Relaxed crystal structures

LaPd3S4 (Pm-3n), relaxed in PBE:
{"group": "Pm-3n", "cell": {"a": 6.789}, "sites": [["La", "2a", 0, 0, 0], ["Pd", "6c", 0.25, 0, 0.5], ["S", "8e", 0.25, 0.25, 0.25]]}

NaPd3O4 (Pm-3n), relaxed in PBE:
{"group": "Pm-3n", "cell": {"a": 5.727}, "sites": [["Na", "2a", 0, 0, 0], ["Pd", "6c", 0.25, 0, 0.5], ["O", "8e", 0.25, 0.25, 0.25]]}

PdRhO2 (R-3m), relaxed in PBE:
{"group": "R-3m", "cell": {"a": 3.07, "c": 18.16}, "sites": [["Pd", "3a", 0, 0, 0], ["Rh", "3b", 0, 0, 0.5], ["O", "6c", 0, 0, 0.1107]]}

RhPdPt2 (P4/mmm), relaxed in PBE:
{"group": "P4/mmm", "cell": {"a": 3.915, "c": 3.949}, "sites": [["Pd", "1a", 0, 0, 0], ["Rh", "1c", 0.5, 0.5, 0], ["Pt", "2e", 0, 0.5, 0.5]]}

RhPd6Pt (Fm-3m), relaxed in PBE:
{"group": "Fm-3m", "cell": {"a": 7.861}, "sites": [["Rh", "4a", 0, 0, 0], ["Pt", "4b", 0.5, 0.5, 0.5], ["Pd", "24d", 0, 0.25, 0.25]]}

RhPd3Pt4 (I4/mmm), relaxed in PBE:
{"group": "I4/mmm", "cell": {"a": 5.558, "c": 7.904}, "sites": [["Rh", "2a", 0, 0, 0], ["Pd", "2b", 0, 0, 0.5], ["Pd", "4c", 0, 0.5, 0], ["Pt", "8f", 0.25, 0.25, 0.25]]}

RhPd5Pt2 (I4/mmm), relaxed in PBE:
{"group": "I4/mmm", "cell": {"a": 5.571, "c": 7.827}, "sites": [["Rh", "2a", 0, 0, 0], ["Pd", "2b", 0, 0, 0.5], ["Pt", "4c", 0, 0.5, 0], ["Pd", "8f", 0.25, 0.25, 0.25]]}

RhPd2Pt5 (I4/mmm), relaxed in PBE:
{"group": "I4/mmm", "cell": {"a": 5.567, "c": 7.909}, "sites": [["Rh", "2a", 0, 0, 0], ["Pt", "2b", 0, 0, 0.5], ["Pd", "4c", 0, 0.5, 0], ["Pt", "8f", 0.25, 0.25, 0.25]]}

RhPd2Pt6 (Immm), relaxed in PBE:
{"group": "Immm", "cell": {"a": 8.354, "b": 8.373, "c": 3.954}, "sites": [["Rh", "2a", 0, 0, 0], ["Pd", "4e", 0.3326, 0, 0], ["Pt", "4g", 0, 0.3316, 0], ["Pt", "8n", 0.3346, 0.3345, 0]]}
